Relaxed structures from a DFT study of perovskite SrTiO3; (111) film clamped to the lattice of LaNiO3

They can include metastable forms, forms that only their symmetry keeps from distorting, and reference structures, such as a clean host or a free molecule. Many lattices were held, and may come from another functional. Learned potentials proposed many of the starting structures, and made any amorphous part.

A crystal, started in the perovskite structure (SrTiO3), loosely relaxed in PBEsol while clamped as a (111) film:
{"group": "P-1", "cell": {"a": 5.368, "b": 5.368, "c": 5.502, "alpha": 61.14, "beta": 61.12, "gamma": 60.0}, "sites": [["O", "2i", 0.2284, 0.2716, 0.7509], ["O", "2i", 0.2367, 0.7866, 0.714], ["O", "2i", 0.2858, 0.7358, 0.2148], ["Sr", "2i", 0.2522, 0.2478, 0.2499], ["Ti", "1a", 0, 0, 0], ["Ti", "1h", 0.5, 0.5, 0.5]]}

A crystal, started in the perovskite structure (SrTiO3), relaxed in PBEsol while clamped as a (111) film:
{"group": "C2/m", "cell": {"a": 9.297, "b": 5.368, "c": 5.535, "beta": 124.39}, "sites": [["O", "4i", 0.2496, 0.5, 0.2909], ["O", "8j", 0.0208, 0.2493, 0.7711], ["Sr", "4i", 0.2481, 0, 0.2483], ["Ti", "2b", 0, 0.5, 0], ["Ti", "2c", 0, 0, 0.5]]}

A crystal, started in the perovskite structure (SrTiO3), relaxed in r2SCAN+rVV10 while clamped as a (111) film:
{"group": "C2/m", "cell": {"a": 9.322, "b": 5.382, "c": 5.536, "beta": 124.4}, "sites": [["O", "4i", 0.2497, 0.5, 0.2842], ["O", "8j", 0.0173, 0.2495, 0.7675], ["Sr", "4i", 0.2486, 0, 0.2491], ["Ti", "2b", 0, 0.5, 0], ["Ti", "2c", 0, 0, 0.5]]}

A crystal, started in the perovskite structure (SrTiO3), relaxed in LDA while clamped as a (111) film:
{"group": "C2/m", "cell": {"a": 9.207, "b": 5.316, "c": 5.493, "beta": 124.39}, "sites": [["O", "4i", 0.2495, 0.5, 0.294], ["O", "8j", 0.0225, 0.2492, 0.7728], ["Sr", "4i", 0.2479, 0, 0.248], ["Ti", "2b", 0, 0.5, 0], ["Ti", "2c", 0, 0, 0.5]]}
